Relaxed structures from a DFT study of the reaction BH3(g) → BH2* + H* (dissociative adsorption) at the two atoms of one dimer (bare Si and bare Si) on clean Si0.75Ge0.25(001)-2×1

They can include metastable forms and reference structures, such as a clean host or a free molecule. Learned potentials proposed many of the starting structures, and made any amorphous part.

A slab (BGe27H35Si85), relaxed in r2SCAN+rVV10 with the first 64 atoms held:
148
Lattice="15.5313 0 0 0 15.5313 0 0 0 25" pbc="T T F"
H 1.941 0.808 6.032
H 5.824 0.808 6.032
H 9.707 0.808 6.032
H 13.59 0.77 6
H 1.941 3.074 6.032
H 5.824 3.074 6.032
H 9.707 3.074 6.032
H 13.59 3.112 6
H 1.941 4.691 6.032
H 5.824 4.691 6.032
H 9.707 4.653 6
H 13.59 4.653 6
H 1.941 6.957 6.032
H 5.824 6.957 6.032
H 9.707 6.995 6
H 13.59 6.995 6
H 1.941 8.536 6
H 5.824 8.574 6.032
H 9.707 8.574 6.032
H 13.59 8.574 6.032
H 5.824 10.84 6.032
H 9.707 10.84 6.032
H 13.59 10.84 6.032
H 1.941 10.878 6
H 1.941 12.457 6.032
H 5.824 12.457 6.032
H 9.707 12.457 6.032
H 13.59 12.457 6.032
H 1.941 14.723 6.032
H 5.824 14.723 6.032
H 9.707 14.723 6.032
H 13.59 14.723 6.032
Si 1.941 1.941 7
Si 5.824 1.941 7
Si 9.707 1.941 7
Ge 13.59 1.941 7
Si 1.941 5.824 7
Si 5.824 5.824 7
Ge 9.707 5.824 7
Ge 13.59 5.824 7
Ge 1.941 9.707 7
Si 5.824 9.707 7
Si 9.707 9.707 7
Si 13.59 9.707 7
Si 1.941 13.59 7
Si 5.824 13.59 7
Si 9.707 13.59 7
Si 13.59 13.59 7
Si 0 1.941 8.373
Ge 3.883 1.941 8.373
Si 7.766 1.941 8.373
Si 11.649 1.941 8.373
Ge 0 5.824 8.373
Si 3.883 5.824 8.373
Si 7.766 5.824 8.373
Si 11.649 5.824 8.373
Si 0 9.707 8.373
Si 3.883 9.707 8.373
Si 7.766 9.707 8.373
Si 11.649 9.707 8.373
Ge 0 13.59 8.373
Ge 3.883 13.59 8.373
Si 7.766 13.59 8.373
Si 11.649 13.59 8.373
Si 7.754 0.002 9.735
Si 3.883 3.907 9.744
Si 7.682 3.885 9.708
Si 11.682 3.878 9.704
Si 15.483 3.853 9.744
Si 0.023 7.793 9.74
Si 3.936 7.769 9.725
Si 3.884 11.626 9.737
Si 7.732 11.648 9.711
Si 15.507 11.626 9.733
Si 11.652 11.65 9.706
Ge 11.703 0 9.768
Si 15.513 0.026 9.751
Ge 7.741 7.762 9.769
Ge 11.68 7.765 9.758
Ge 3.946 15.528 9.81
Si 1.931 0.009 11.039
Si 9.702 -0.001 11.044
Si 1.908 3.877 11.012
Ge 9.678 3.871 10.993
Si 1.985 7.775 11.008
Si 1.922 11.65 11.013
Si 9.691 11.646 10.978
Si 9.722 7.759 11.089
Si 13.64 0.009 11.223
Si 13.564 3.839 11.161
Si 5.787 3.895 11.16
Si 5.808 7.767 11.201
Ge 13.654 7.793 11.226
Ge 5.808 11.665 11.197
Ge 13.572 11.659 11.185
Si 5.895 15.512 11.224
Si 1.929 1.944 12.345
Si 1.929 5.825 12.324
Si 1.944 9.713 12.342
Si 9.682 9.738 12.335
Si 1.94 13.596 12.338
Si 9.68 13.569 12.315
Si 9.686 1.928 12.376
Si 9.677 5.802 12.368
Si 13.543 1.943 12.602
Ge 5.784 1.956 12.607
Ge 5.806 5.818 12.633
Ge 13.625 5.768 12.63
Si 5.839 13.61 12.643
Si 13.633 13.612 12.613
Ge 5.85 9.686 12.674
Si 13.619 9.74 12.657
Si 11.549 9.728 13.836
Si 3.726 1.85 13.887
Si 11.523 1.85 13.878
Ge 0.056 2.04 13.907
Si 0.155 5.707 13.902
Si 11.54 5.785 13.861
Si 3.728 5.925 13.878
Si 3.75 9.565 13.891
Si 0.127 9.832 13.89
Si 7.948 9.795 13.916
Si 0.117 13.473 13.875
Si 7.888 13.479 13.871
Si 3.778 13.729 13.852
Ge 11.559 13.706 13.881
Ge 7.839 2.06 13.973
Ge 7.899 5.76 13.966
Si 2.859 3.889 14.613
Si 0.989 7.775 14.613
Si 0.986 15.504 14.639
Si 8.763 15.518 14.615
Si 10.595 3.829 14.697
Ge 2.905 11.656 14.673
Si 10.572 11.686 14.652
Si 10.742 7.766 14.826
Si 8.419 7.815 15.098
Si 10.986 0.035 15.335
Si 3.204 7.749 15.318
Si 8.36 11.662 15.344
Si 0.655 3.904 15.378
Si 0.6 11.659 15.359
Ge 3.282 0.003 15.458
Ge 8.344 3.897 15.618
H 10.989 7.783 16.412
B 9.605 7.799 16.763
H 9.614 6.759 17.357
H 9.648 8.838 17.358
